Relaxed structures: Pnma Co2Si(101) on P63/mmc BN(0001)

2 cells of Co2Si(101) on 12 of BN(0001), with [010] along [1-210]; the film is strained by +2.6% and +2.3% in the plane and −1.8% along its normal. The learned potential PET-MAD placed the film on the substrate, for up to three pairs of terminations. DFT then relaxed up to 6 Å on each side of the interface, with the rest of the substrate held and the rest of the film rigid, and the same atoms of each slab alone.

The interface (72 B, 48 Co, 72 N and 24 Si atoms), relaxed in r2SCAN+rVV10:
216
Lattice="-3.7534 -6.5011 0 7.5069 -4.3341 0 0 0 43.2" pbc="T T F"
N 2.519 -10.113 6.999
B 1.268 -9.39 7
B 3.77 -9.39 7
N -1.235 -7.946 6.999
N 1.268 -7.946 6.999
N 3.77 -7.946 6.999
B -2.486 -7.223 7
B 0.017 -7.223 7
B 2.519 -7.223 7
B 5.021 -7.223 7
N -2.486 -5.779 6.999
N 0.017 -5.779 6.999
N 2.519 -5.779 6.999
N 5.021 -5.779 6.999
B -1.234 -5.056 7
B 1.268 -5.056 7
B 3.77 -5.056 7
B 6.272 -5.056 7
N -1.235 -3.612 6.999
N 1.268 -3.612 6.999
N 3.77 -3.612 6.999
B 0.017 -2.889 7
B 2.519 -2.889 7
N 0.017 -1.444 6.999
N 3.744 -9.4 10.322
B 1.242 -7.955 10.322
B 3.744 -7.955 10.322
N -0.01 -7.233 10.322
N 2.493 -7.233 10.322
N 4.995 -7.233 10.322
B -2.512 -5.788 10.322
B -0.01 -5.788 10.322
B 2.493 -5.788 10.322
B 4.995 -5.788 10.322
N -1.261 -5.066 10.322
N 1.241 -5.066 10.322
N 3.744 -5.066 10.322
N 6.246 -5.066 10.322
B -1.261 -3.621 10.322
B 1.242 -3.621 10.322
B 3.744 -3.621 10.322
B 6.246 -3.621 10.322
N -0.01 -2.899 10.322
N 2.493 -2.899 10.322
N 4.995 -2.899 10.322
B -0.01 -1.454 10.322
B 2.493 -1.454 10.322
N 1.241 -0.732 10.322
B 3.753 -9.39 13.691
N 1.251 -7.946 13.691
N 3.753 -7.946 13.691
B 0 -7.224 13.691
B 2.502 -7.223 13.691
B 5.005 -7.223 13.691
N -2.502 -5.779 13.691
N 0 -5.779 13.691
N 2.502 -5.779 13.691
N 5.005 -5.779 13.691
B -1.251 -5.056 13.691
B 1.251 -5.056 13.691
B 3.753 -5.056 13.691
B 6.256 -5.056 13.691
N -1.251 -3.612 13.691
N 1.251 -3.612 13.691
N 3.753 -3.612 13.691
N 6.256 -3.612 13.691
B 0 -2.889 13.691
B 2.502 -2.889 13.691
B 5.005 -2.889 13.691
N 0 -1.445 13.691
N 2.502 -1.445 13.691
B 1.251 -0.722 13.691
N 3.753 -9.39 16.927
B 1.251 -7.946 16.927
B 3.753 -7.946 16.927
N 0 -7.224 16.927
N 2.502 -7.223 16.927
N 5.005 -7.223 16.927
B -2.502 -5.779 16.927
B 0 -5.779 16.927
B 2.502 -5.779 16.927
B 5.005 -5.779 16.927
N -1.251 -5.056 16.927
N 1.251 -5.056 16.927
N 3.753 -5.056 16.927
N 6.256 -5.056 16.927
B -1.251 -3.612 16.927
B 1.251 -3.612 16.927
B 3.753 -3.612 16.927
B 6.256 -3.612 16.927
N 0 -2.889 16.927
N 2.502 -2.889 16.927
N 5.005 -2.889 16.927
B 0 -1.445 16.927
B 2.502 -1.445 16.927
N 1.251 -0.722 16.927
B 1.291 -9.386 20.238
N 1.292 -7.941 20.222
N 3.795 -7.943 20.234
B 0.041 -7.219 20.236
B 2.544 -7.22 20.223
B 5.046 -7.219 20.246
N 0.041 -5.775 20.233
N 2.543 -5.774 20.213
N 5.044 -5.774 20.238
B 1.291 -5.052 20.229
B 3.793 -5.052 20.229
N 1.291 -3.607 20.242
N 3.792 -3.606 20.235
B 2.541 -2.884 20.24
N 2.542 -10.108 20.257
B 3.795 -9.386 20.252
N -1.211 -7.941 20.254
B -2.462 -7.219 20.267
N -2.462 -5.775 20.266
B -1.21 -5.053 20.255
B 6.294 -5.052 20.259
N -1.21 -3.608 20.252
B 0.039 -2.885 20.256
N 0.039 -1.44 20.278
N 2.559 -7.184 23.301
B 2.561 -5.739 23.338
B 1.311 -7.906 23.41
N 0.048 -7.202 23.438
N 5.08 -7.174 23.408
B 0.057 -5.75 23.432
N 1.31 -5.016 23.379
N 3.818 -5.014 23.417
N 1.318 -9.355 23.504
B 3.815 -7.878 23.487
N -1.184 -5.031 23.485
B 5.062 -5.742 23.553
B -1.203 -3.588 23.624
B 3.822 -3.585 23.604
B 2.555 -10.056 23.737
N 3.823 -9.315 23.758
B -1.168 -7.9 23.812
B -2.413 -5.715 23.847
N 6.308 -5.016 23.836
B 1.301 -3.622 23.782
N 2.556 -2.866 23.833
N -2.417 -7.172 24.017
N 0.038 -2.904 23.952
B 0.05 -1.419 24.143
Co 4.419 -8.758 25.77
Co 6.438 -5.306 25.884
Co -2.273 -6.895 26.077
Co -0.405 -3.443 26.085
Co 2.266 -2.916 26.066
Si 0.482 -8.384 26.344
Si 2.307 -5.147 26.292
Co 0.271 -6.12 26.539
Co 2.497 -7.377 26.58
Co 4.395 -4.197 26.629
Si 4.912 -6.716 26.729
Si 2.96 -9.884 26.898
Si -1.539 -5.073 27.36
Si 0.51 -1.911 27.462
Co 1.047 -4.26 27.931
Co -0.936 -7.724 27.961
Co 4.035 -8.295 28.195
Co 5.915 -5.101 28.236
Co 1.483 -8.989 28.344
Co 3.406 -5.766 28.307
Si 1.262 -6.683 28.494
Si 3.122 -3.446 28.464
Co -2.944 -6.434 28.648
Co -1.068 -3.19 28.649
Co -0.532 -5.658 29.436
Co 1.361 -2.42 29.594
Si 2.881 -9.808 29.937
Si 4.762 -6.553 29.944
Co 0.028 -8.143 30.124
Co 2.64 -7.492 30.116
Co 1.909 -4.911 30.099
Co 4.506 -4.246 30.108
Co -2.573 -4.483 30.377
Co -0.693 -1.237 30.398
Si -1.99 -6.957 30.676
Si -0.133 -3.753 30.677
Si 0.975 -6.532 31.449
Si 2.852 -3.281 31.449
Co 1.602 -9.064 31.789
Co 3.478 -5.814 31.789
Co 3.912 -10.393 32.117
Co 5.789 -7.143 32.117
Co -1.039 -5.369 32.066
Co 0.838 -2.118 32.066
Si 3.683 -8.095 32.261
Si 5.559 -4.844 32.261
Co -0.502 -7.846 32.566
Co 1.375 -4.595 32.566
Co 1.964 -7.106 33.419
Co 3.841 -3.855 33.419
Si -2.217 -6.857 33.789
Si -0.34 -3.606 33.789
Co -2.458 -4.55 33.934
Co -0.581 -1.299 33.934
Co 2.491 -9.576 33.981
Co 4.368 -6.326 33.981
Co -0.1 -5.912 34.216
Co 1.777 -2.662 34.216
Si 0.408 -8.374 34.541
Si 2.285 -5.123 34.541
Si 3.628 -8.067 35.548
Si 5.505 -4.816 35.548
Co -3.49 -6.122 35.68
Co -1.614 -2.871 35.68
Co 1.467 -6.819 35.849
Co 3.344 -3.568 35.849
Co -1.206 -7.437 35.88
Co 0.671 -4.186 35.88
Si -1.386 -5.167 36.001
Si 0.491 -1.917 36.001
Co 1.732 -9.141 36.197
Co 3.609 -5.891 36.197

The strained slab of Pnma Co2Si(101) alone (48 Co and 24 Si atoms), relaxed in r2SCAN+rVV10:
72
Lattice="-3.7534 -6.5011 0 7.5069 -4.3341 0 0 0 24" pbc="T T F"
Co 4.872 -8.753 6.881
Co 6.749 -5.503 6.881
Si 0.463 -8.374 7.013
Si 2.34 -5.124 7.013
Co -2.437 -6.7 7.229
Co 0.257 -6.088 7.21
Co -0.561 -3.449 7.229
Co 2.133 -2.838 7.21
Co 2.521 -7.395 7.424
Co 4.397 -4.144 7.424
Si 2.896 -9.779 7.487
Si 4.77 -6.527 7.485
Si -1.355 -5.158 8.561
Si 0.522 -1.907 8.561
Co -0.859 -7.611 8.836
Co 1.018 -4.361 8.836
Co 4.053 -8.28 9.102
Co 5.929 -5.03 9.102
Co 1.522 -8.986 9.166
Co 3.399 -5.735 9.166
Si 1.274 -6.676 9.284
Si 3.151 -3.425 9.284
Co -2.92 -6.421 9.676
Co -1.043 -3.171 9.676
Co -0.431 -5.691 10.523
Co 1.446 -2.44 10.523
Si 2.873 -9.766 10.82
Si 4.75 -6.516 10.82
Co 0.092 -8.16 11.001
Co 2.639 -7.464 10.983
Co 1.969 -4.909 11.001
Co 4.515 -4.214 10.983
Co -2.558 -4.463 11.306
Co -0.681 -1.212 11.306
Si -1.945 -6.983 11.634
Si -0.068 -3.733 11.634
Si 1.004 -6.519 12.36
Si 2.88 -3.268 12.36
Co 1.63 -9.052 12.7
Co 3.507 -5.801 12.7
Co 3.941 -10.38 13.028
Co 5.818 -7.13 13.028
Co -1.01 -5.356 12.977
Co 0.867 -2.105 12.977
Si 3.711 -8.082 13.172
Si 5.588 -4.831 13.172
Co -0.473 -7.833 13.477
Co 1.404 -4.582 13.477
Co 1.993 -7.093 14.33
Co 3.87 -3.843 14.33
Si -2.188 -6.844 14.701
Si -0.312 -3.593 14.701
Co -2.429 -4.537 14.845
Co -0.553 -1.287 14.845
Co 2.52 -9.564 14.892
Co 4.397 -6.313 14.892
Co -0.071 -5.899 15.127
Co 1.806 -2.649 15.127
Si 0.437 -8.361 15.452
Si 2.313 -5.111 15.452
Si 3.657 -8.054 16.459
Si 5.533 -4.803 16.459
Co -3.462 -6.109 16.591
Co -1.585 -2.858 16.591
Co -1.177 -7.424 16.791
Co 1.496 -6.806 16.76
Co 0.699 -4.173 16.791
Co 3.373 -3.556 16.76
Si -1.357 -5.155 16.913
Si 0.52 -1.904 16.913
Co 1.761 -9.129 17.108
Co 3.637 -5.878 17.108

The interface (72 B, 48 Co, 72 N and 24 Si atoms), relaxed in r2SCAN+rVV10:
216
Lattice="-3.7534 -6.5011 0 7.5069 -4.3341 0 0 0 43.2" pbc="T T F"
N 2.519 -10.113 6.964
B 1.268 -9.39 6.964
B 3.77 -9.39 6.964
N -1.235 -7.946 6.964
N 1.268 -7.946 6.964
N 3.77 -7.946 6.964
B -2.486 -7.223 6.964
B 0.017 -7.223 6.964
B 2.519 -7.223 6.964
B 5.021 -7.223 6.964
N -2.486 -5.779 6.964
N 0.017 -5.779 6.964
N 2.519 -5.779 6.964
N 5.021 -5.779 6.964
B -1.234 -5.056 6.964
B 1.268 -5.056 6.964
B 3.77 -5.056 6.964
B 6.272 -5.056 6.964
N -1.235 -3.612 6.964
N 1.268 -3.612 6.964
N 3.77 -3.612 6.964
B 0.017 -2.889 6.964
B 2.519 -2.889 6.964
N 0.017 -1.444 6.964
N 3.744 -9.4 10.287
B 1.242 -7.955 10.287
B 3.744 -7.955 10.287
N -0.01 -7.233 10.287
N 2.493 -7.233 10.287
N 4.995 -7.233 10.287
B -2.512 -5.788 10.287
B -0.01 -5.788 10.287
B 2.493 -5.788 10.287
B 4.995 -5.788 10.287
N -1.261 -5.066 10.287
N 1.241 -5.066 10.287
N 3.744 -5.066 10.287
N 6.246 -5.066 10.287
B -1.261 -3.621 10.287
B 1.242 -3.621 10.287
B 3.744 -3.621 10.287
B 6.246 -3.621 10.287
N -0.01 -2.899 10.287
N 2.493 -2.899 10.287
N 4.995 -2.899 10.287
B -0.01 -1.454 10.287
B 2.493 -1.454 10.287
N 1.241 -0.732 10.287
B 3.753 -9.39 13.656
N 1.251 -7.946 13.656
N 3.753 -7.946 13.656
B 0 -7.224 13.656
B 2.502 -7.223 13.656
B 5.005 -7.223 13.656
N -2.502 -5.779 13.656
N 0 -5.779 13.656
N 2.502 -5.779 13.656
N 5.005 -5.779 13.656
B -1.251 -5.056 13.656
B 1.251 -5.056 13.656
B 3.753 -5.056 13.656
B 6.256 -5.056 13.656
N -1.251 -3.612 13.656
N 1.251 -3.612 13.656
N 3.753 -3.612 13.656
N 6.256 -3.612 13.656
B 0 -2.889 13.656
B 2.502 -2.889 13.656
B 5.005 -2.889 13.656
N 0 -1.445 13.656
N 2.502 -1.445 13.656
B 1.251 -0.722 13.656
N 3.753 -9.39 16.891
B 1.251 -7.946 16.891
B 3.753 -7.946 16.891
N 0 -7.224 16.891
N 2.502 -7.223 16.891
N 5.005 -7.223 16.891
B -2.502 -5.779 16.891
B 0 -5.779 16.891
B 2.502 -5.779 16.891
B 5.005 -5.779 16.891
N -1.251 -5.056 16.891
N 1.251 -5.056 16.891
N 3.753 -5.056 16.891
N 6.256 -5.056 16.891
B -1.251 -3.612 16.891
B 1.251 -3.612 16.891
B 3.753 -3.612 16.891
B 6.256 -3.612 16.891
N 0 -2.889 16.891
N 2.502 -2.889 16.891
N 5.005 -2.889 16.891
B 0 -1.445 16.891
B 2.502 -1.445 16.891
N 1.251 -0.722 16.891
N -2.493 -5.787 20.146
N -1.243 -3.618 20.147
N 0.012 -1.452 20.148
B 3.764 -9.397 20.171
N 1.261 -7.953 20.201
N 3.762 -7.953 20.191
B 0.01 -7.232 20.179
B 2.512 -7.23 20.203
B 5.013 -7.23 20.179
N 0.009 -5.787 20.159
N 2.512 -5.784 20.215
N 5.015 -5.785 20.192
B -1.242 -5.063 20.151
B 1.259 -5.065 20.177
B 3.764 -5.063 20.206
B 6.267 -5.065 20.172
N 1.261 -3.621 20.164
N 3.766 -3.619 20.205
N 6.268 -3.621 20.193
B 0.01 -2.897 20.153
B 2.513 -2.901 20.179
B 5.017 -2.896 20.208
N 2.513 -1.456 20.167
B 1.263 -0.73 20.152
N -2.535 -7.203 23.218
N -1.274 -5.033 23.167
B -1.304 -3.581 23.222
N -0.032 -2.882 23.192
B -1.274 -7.927 23.312
B -2.516 -5.757 23.323
N -0.026 -7.203 23.37
N 4.956 -7.192 23.402
B -0.043 -5.761 23.415
N 4.993 -2.886 23.448
B -0.026 -1.446 23.352
B 1.207 -3.581 23.466
N 2.467 -2.864 23.462
B 2.48 -10.095 23.607
N 3.758 -9.377 23.608
B 1.208 -7.942 23.604
N 6.239 -5.056 23.585
B 4.98 -5.778 23.741
N 1.187 -5.026 23.727
B 3.727 -3.576 23.656
B 3.749 -7.927 23.756
N 2.444 -7.226 23.876
N 3.714 -5.015 23.883
B 2.436 -5.75 24.005
Co 6.253 -5.453 25.685
Co 4.224 -9.119 25.789
Si 1.078 -0.752 25.834
Co 2.127 -7.582 25.949
Co 3.819 -4.617 25.948
Si -0.834 -4.067 25.887
Co 1.148 -5.109 25.968
Co 2.988 -1.946 26.086
Si 5.806 -3.38 26.394
Si 4.147 -6.78 26.461
Co 0.554 -2.643 26.788
Co -1.278 -5.947 26.851
Si 0.594 -6.946 27.537
Si 2.404 -3.719 27.541
Co -1.827 -3.434 27.662
Co 0.026 -0.129 27.658
Co 3.245 -8.491 27.989
Co 2.597 -5.946 27.974
Co 5.157 -5.247 27.964
Co 4.431 -2.694 27.994
Co 0.346 -4.661 28.282
Co 2.192 -1.43 28.297
Si -0.35 -2.086 28.74
Si -2.25 -5.345 28.765
Si 4.192 -6.864 29.358
Si 6.068 -3.621 29.362
Co 1.721 -7.621 29.665
Co 3.61 -4.374 29.667
Co -0.564 -6.301 30.007
Co -1.225 -3.749 30.039
Co 1.307 -3.061 30.02
Co 0.646 -0.505 30.043
Si 1.54 -5.349 30.179
Si 3.406 -2.095 30.193
Co 3.835 -8.831 30.506
Co 5.711 -5.588 30.502
Co 3.287 -6.356 31.364
Co 5.164 -3.105 31.364
Si -1.937 -5.507 31.697
Si -0.06 -2.257 31.697
Co 0.85 -7.116 31.885
Co 0.166 -4.554 31.873
Co 2.727 -3.866 31.885
Co 2.042 -1.303 31.873
Co 5.371 -7.56 32.189
Co 7.248 -4.31 32.189
Si 2.859 -8.276 32.499
Si 4.736 -5.026 32.499
Si 1.804 -5.5 33.199
Si 3.681 -2.249 33.199
Co -0.705 -6.218 33.58
Co 1.171 -2.968 33.58
Co 4.467 -9.207 33.881
Co 3.826 -6.668 33.859
Co 6.344 -5.956 33.881
Co 5.703 -3.418 33.859
Si -0.914 -3.931 34.105
Si 0.963 -0.68 34.105
Co 1.439 -7.455 34.336
Co 3.316 -4.205 34.336
Co 0.848 -4.946 35.171
Co 2.725 -1.695 35.171
Si 3.137 -8.437 35.629
Si 5.014 -5.186 35.629
Co 5.188 -7.454 35.664
Co -1.601 -5.699 35.659
Co 7.065 -4.204 35.664
Co 0.275 -2.449 35.659
Co 2.842 -6.099 35.941
Co 4.719 -2.849 35.941
Si 0.38 -6.842 36.214
Si 2.256 -3.591 36.214

The strained slab of Pnma Co2Si(101) alone (48 Co and 24 Si atoms), relaxed in r2SCAN+rVV10:
72
Lattice="-3.7534 -6.5011 0 7.5069 -4.3341 0 0 0 24" pbc="T T F"
Si -0.837 -4.019 6.726
Si 1.04 -0.769 6.727
Co 4.186 -9.086 6.991
Co 6.063 -5.836 6.991
Co 1.837 -7.73 7.293
Si 3.889 -6.748 7.253
Co 1.166 -5.176 7.268
Co 3.715 -4.48 7.293
Si 5.766 -3.497 7.252
Co 3.043 -1.926 7.267
Co -1.318 -5.908 7.76
Co 0.558 -2.658 7.76
Co -1.903 -3.404 8.62
Co -0.026 -0.153 8.62
Si 0.445 -6.927 8.835
Si 2.322 -3.676 8.834
Co 3.226 -8.532 9.081
Co 2.566 -5.984 9.076
Co 5.103 -5.282 9.081
Co 4.443 -2.734 9.076
Co 0.236 -4.639 9.361
Co 2.113 -1.388 9.361
Si -2.25 -5.371 9.734
Si -0.373 -2.12 9.734
Si 4.191 -6.922 10.432
Si 6.068 -3.672 10.432
Co 1.703 -7.653 10.748
Co 3.579 -4.402 10.748
Co -0.615 -6.314 11.077
Co -1.297 -3.754 11.067
Co 1.262 -3.064 11.077
Co 0.58 -0.503 11.067
Si 1.488 -5.362 11.245
Si 3.365 -2.111 11.245
Co 3.798 -8.862 11.581
Co 5.674 -5.612 11.581
Co 3.237 -6.371 12.419
Co 5.113 -3.12 12.419
Si -1.987 -5.523 12.752
Si -0.111 -2.272 12.752
Co 0.8 -7.132 12.94
Co 0.116 -4.569 12.928
Co 2.676 -3.881 12.94
Co 1.992 -1.318 12.928
Co 5.321 -7.576 13.244
Co 7.198 -4.325 13.244
Si 2.809 -8.291 13.554
Si 4.686 -5.041 13.554
Si 1.754 -5.515 14.254
Si 3.631 -2.264 14.254
Co -0.756 -6.234 14.635
Co 1.121 -2.983 14.635
Co 4.417 -9.222 14.936
Co 3.776 -6.684 14.914
Co 6.294 -5.971 14.936
Co 5.652 -3.433 14.914
Si -0.964 -3.946 15.16
Si 0.913 -0.695 15.16
Co 1.389 -7.471 15.391
Co 3.266 -4.22 15.391
Co 0.798 -4.961 16.226
Co 2.675 -1.711 16.226
Si 3.087 -8.452 16.684
Co 5.138 -7.47 16.719
Co -1.652 -5.715 16.715
Si 4.964 -5.202 16.684
Co 7.015 -4.219 16.719
Co 0.225 -2.464 16.715
Co 2.792 -6.115 16.996
Co 4.668 -2.864 16.996
Si 0.329 -6.857 17.269
Si 2.206 -3.607 17.269

The interface (72 B, 48 Co, 72 N and 24 Si atoms), relaxed in r2SCAN+rVV10:
216
Lattice="-3.7534 -6.5011 0 7.5069 -4.3341 0 0 0 43.2" pbc="T T F"
N 2.519 -10.113 6.613
B 1.268 -9.39 6.613
B 3.77 -9.39 6.613
N -1.235 -7.946 6.613
N 1.268 -7.946 6.613
N 3.77 -7.946 6.613
B -2.486 -7.223 6.613
B 0.017 -7.223 6.613
B 2.519 -7.223 6.613
B 5.021 -7.223 6.613
N -2.486 -5.779 6.613
N 0.017 -5.779 6.613
N 2.519 -5.779 6.613
N 5.021 -5.779 6.613
B -1.234 -5.056 6.613
B 1.268 -5.056 6.613
B 3.77 -5.056 6.613
B 6.272 -5.056 6.613
N -1.235 -3.612 6.613
N 1.268 -3.612 6.613
N 3.77 -3.612 6.613
B 0.017 -2.889 6.613
B 2.519 -2.889 6.613
N 0.017 -1.444 6.613
N 3.744 -9.4 9.936
B 1.242 -7.955 9.936
B 3.744 -7.955 9.936
N -0.01 -7.233 9.936
N 2.493 -7.233 9.936
N 4.995 -7.233 9.936
B -2.512 -5.788 9.936
B -0.01 -5.788 9.936
B 2.493 -5.788 9.936
B 4.995 -5.788 9.936
N -1.261 -5.066 9.936
N 1.241 -5.066 9.936
N 3.744 -5.066 9.936
N 6.246 -5.066 9.936
B -1.261 -3.621 9.936
B 1.242 -3.621 9.936
B 3.744 -3.621 9.936
B 6.246 -3.621 9.936
N -0.01 -2.899 9.936
N 2.493 -2.899 9.936
N 4.995 -2.899 9.936
B -0.01 -1.454 9.936
B 2.493 -1.454 9.936
N 1.241 -0.732 9.936
B 3.753 -9.39 13.305
N 1.251 -7.946 13.305
N 3.753 -7.946 13.305
B 0 -7.224 13.305
B 2.502 -7.223 13.305
B 5.005 -7.223 13.305
N -2.502 -5.779 13.305
N 0 -5.779 13.305
N 2.502 -5.779 13.305
N 5.005 -5.779 13.305
B -1.251 -5.056 13.305
B 1.251 -5.056 13.305
B 3.753 -5.056 13.305
B 6.256 -5.056 13.305
N -1.251 -3.612 13.305
N 1.251 -3.612 13.305
N 3.753 -3.612 13.305
N 6.256 -3.612 13.305
B 0 -2.889 13.305
B 2.502 -2.889 13.305
B 5.005 -2.889 13.305
N 0 -1.445 13.305
N 2.502 -1.445 13.305
B 1.251 -0.722 13.305
N 3.753 -9.39 16.54
B 1.251 -7.946 16.54
B 3.753 -7.946 16.54
N 0 -7.224 16.54
N 2.502 -7.223 16.54
N 5.005 -7.223 16.54
B -2.502 -5.779 16.54
B 0 -5.779 16.54
B 2.502 -5.779 16.54
B 5.005 -5.779 16.54
N -1.251 -5.056 16.54
N 1.251 -5.056 16.54
N 3.753 -5.056 16.54
N 6.256 -5.056 16.54
B -1.251 -3.612 16.54
B 1.251 -3.612 16.54
B 3.753 -3.612 16.54
B 6.256 -3.612 16.54
N 0 -2.889 16.54
N 2.502 -2.889 16.54
N 5.005 -2.889 16.54
B 0 -1.445 16.54
B 2.502 -1.445 16.54
N 1.251 -0.722 16.54
N 2.486 -10.07 19.842
B 1.235 -9.347 19.825
N 1.234 -7.902 19.825
N 3.737 -7.902 19.845
B -0.017 -7.181 19.846
B 2.485 -7.18 19.829
N 2.486 -5.735 19.817
N 4.989 -5.735 19.831
B 1.235 -5.014 19.844
B 3.737 -5.013 19.819
B 6.24 -5.013 19.849
N 3.737 -3.568 19.811
B 2.486 -2.847 19.838
B 3.736 -9.347 19.859
N -1.268 -7.903 19.859
B -2.519 -7.18 19.872
B 4.988 -7.18 19.853
N -2.519 -5.735 19.888
N -0.017 -5.736 19.864
B -1.267 -5.013 19.876
N -1.268 -3.569 19.875
N 1.235 -3.569 19.852
B -0.016 -2.847 19.868
N -0.016 -1.402 19.87
N 3.7 -4.878 22.856
N 1.199 -9.213 22.998
N 2.451 -7.05 22.976
B 2.446 -5.6 22.957
B 4.95 -5.6 23
B 3.698 -3.435 22.992
B 2.45 -9.937 23.128
B 3.704 -7.767 23.108
N 4.951 -7.047 23.094
N 1.192 -4.879 23.095
N 6.204 -4.877 23.129
B 1.215 -7.776 23.176
B 1.2 -3.431 23.176
N -0.053 -2.707 23.249
N 2.453 -2.703 23.154
N 3.705 -9.213 23.291
B -1.312 -3.408 23.35
B -0.074 -1.271 23.368
N -0.023 -7.052 23.514
B -0.011 -5.583 23.527
B -1.29 -7.799 23.552
B -2.574 -5.585 23.594
N -2.568 -7.059 23.661
N -1.295 -4.848 23.654
Co 0.196 -7.045 25.672
Co -0.808 -4.5 25.751
Co 1.231 -0.974 25.769
Si 2.254 -6.059 25.902
Si 4.166 -2.805 25.919
Co 2.065 -3.757 25.966
Co 2.482 -8.338 26.207
Co 4.328 -5.081 26.189
Si 4.928 -7.537 26.454
Si 6.759 -4.352 26.462
Si 0.304 -2.766 26.974
Si -1.422 -6.104 27.154
Co 0.859 -5.307 27.508
Co 2.803 -1.961 27.522
Co 4.018 -9.224 27.781
Co 5.844 -5.948 27.835
Co 3.331 -6.66 27.901
Co 5.205 -3.416 27.909
Si 1.166 -7.579 27.959
Si 3.041 -4.332 27.991
Co -1.141 -4.052 28.281
Co 0.707 -0.854 28.287
Co 1.288 -3.317 29.085
Co -0.545 -6.589 29.194
Si 4.677 -7.443 29.541
Si 6.56 -4.186 29.544
Co 2.547 -8.377 29.654
Co 1.851 -5.79 29.679
Co 4.409 -5.12 29.68
Co 3.715 -2.561 29.686
Co -2.627 -5.387 29.975
Co -0.757 -2.134 29.988
Si -0.161 -4.625 30.288
Si 1.701 -1.404 30.288
Si 0.908 -7.426 31.033
Si 2.785 -4.176 31.033
Co 3.388 -6.702 31.366
Co 5.265 -3.451 31.366
Co -1.095 -6.271 31.661
Co -1.783 -3.706 31.681
Co 0.782 -3.02 31.661
Co 0.094 -0.456 31.681
Si 3.601 -8.985 31.829
Si 5.478 -5.735 31.829
Co 1.327 -5.502 32.206
Co 3.204 -2.251 32.206
Co 1.862 -7.984 33.018
Co 3.739 -4.733 33.018
Si -0.42 -4.496 33.377
Si 1.457 -1.245 33.377
Co 4.313 -7.229 33.507
Co -2.527 -5.447 33.508
Co 6.19 -3.978 33.507
Co -0.65 -2.196 33.508
Co -0.202 -6.788 33.85
Co 1.675 -3.538 33.85
Si 2.272 -6.052 34.233
Si 4.148 -2.801 34.233
Si 3.275 -8.795 34.775
Si 5.152 -5.544 34.775
Co -1.712 -3.75 35.263
Co 0.165 -0.5 35.263
Co 1.337 -7.68 35.51
Co 0.586 -5.073 35.458
Co 3.214 -4.429 35.51
Co 2.463 -1.822 35.458
Si -1.501 -6.036 35.655
Si 0.375 -2.786 35.655
Co 3.74 -6.896 35.907
Co 5.617 -3.646 35.907
Co 4.22 -9.343 36.626
Co 6.097 -6.093 36.626

The strained slab of Pnma Co2Si(101) alone (48 Co and 24 Si atoms), relaxed in r2SCAN+rVV10:
72
Lattice="-3.7534 -6.5011 0 7.5069 -4.3341 0 0 0 24" pbc="T T F"
Si 2.254 -5.947 6.537
Si 4.13 -2.696 6.537
Co 0.195 -6.925 6.7
Co -0.522 -4.344 6.693
Co 2.071 -3.674 6.7
Co 1.359 -1.095 6.692
Co 2.49 -8.25 6.9
Co 4.366 -4.999 6.9
Si 4.984 -7.523 7.207
Si 6.862 -4.274 7.207
Si -1.487 -5.953 7.936
Si 0.389 -2.703 7.936
Co 0.981 -5.211 8.335
Co 2.858 -1.961 8.336
Co 4.009 -9.128 8.575
Co 3.36 -6.586 8.614
Co 5.886 -5.877 8.575
Co 5.237 -3.335 8.614
Si 1.224 -7.519 8.739
Si 3.1 -4.268 8.739
Co -1.122 -3.998 9.111
Co 0.755 -0.747 9.111
Co -0.504 -6.521 9.948
Co 1.373 -3.27 9.948
Si 4.689 -7.353 10.3
Si 6.566 -4.103 10.3
Co 2.571 -8.3 10.441
Co 4.448 -5.049 10.441
Co 1.907 -5.745 10.47
Co 3.784 -2.494 10.47
Co -2.606 -5.307 10.765
Co -0.729 -2.057 10.765
Si -0.116 -4.577 11.087
Si 1.761 -1.327 11.087
Si 0.95 -7.358 11.817
Si 2.826 -4.107 11.817
Co 3.43 -6.633 12.15
Co 5.306 -3.383 12.15
Co -1.053 -6.202 12.445
Co 0.824 -2.951 12.445
Co -1.741 -3.638 12.465
Co 0.136 -0.387 12.465
Si 3.643 -8.916 12.613
Si 5.519 -5.666 12.613
Co 1.369 -5.433 12.99
Co 3.246 -2.183 12.99
Co 1.904 -7.915 13.802
Co 3.781 -4.664 13.802
Si -0.378 -4.427 14.161
Si 1.499 -1.176 14.161
Co 4.355 -7.16 14.291
Co -2.485 -5.378 14.292
Co 6.231 -3.909 14.291
Co -0.608 -2.128 14.292
Co -0.16 -6.72 14.634
Co 1.716 -3.469 14.634
Si 2.313 -5.983 15.017
Si 4.19 -2.732 15.017
Si 3.317 -8.726 15.559
Si 5.194 -5.476 15.559
Co -1.67 -3.682 16.047
Co 0.207 -0.431 16.047
Co 0.628 -5.004 16.242
Co 2.505 -1.754 16.242
Co 1.379 -7.611 16.294
Co 3.256 -4.36 16.294
Si -1.46 -5.967 16.439
Si 0.417 -2.717 16.439
Co 3.782 -6.828 16.691
Co 5.659 -3.577 16.691
Co 4.262 -9.274 17.41
Co 6.139 -6.024 17.41
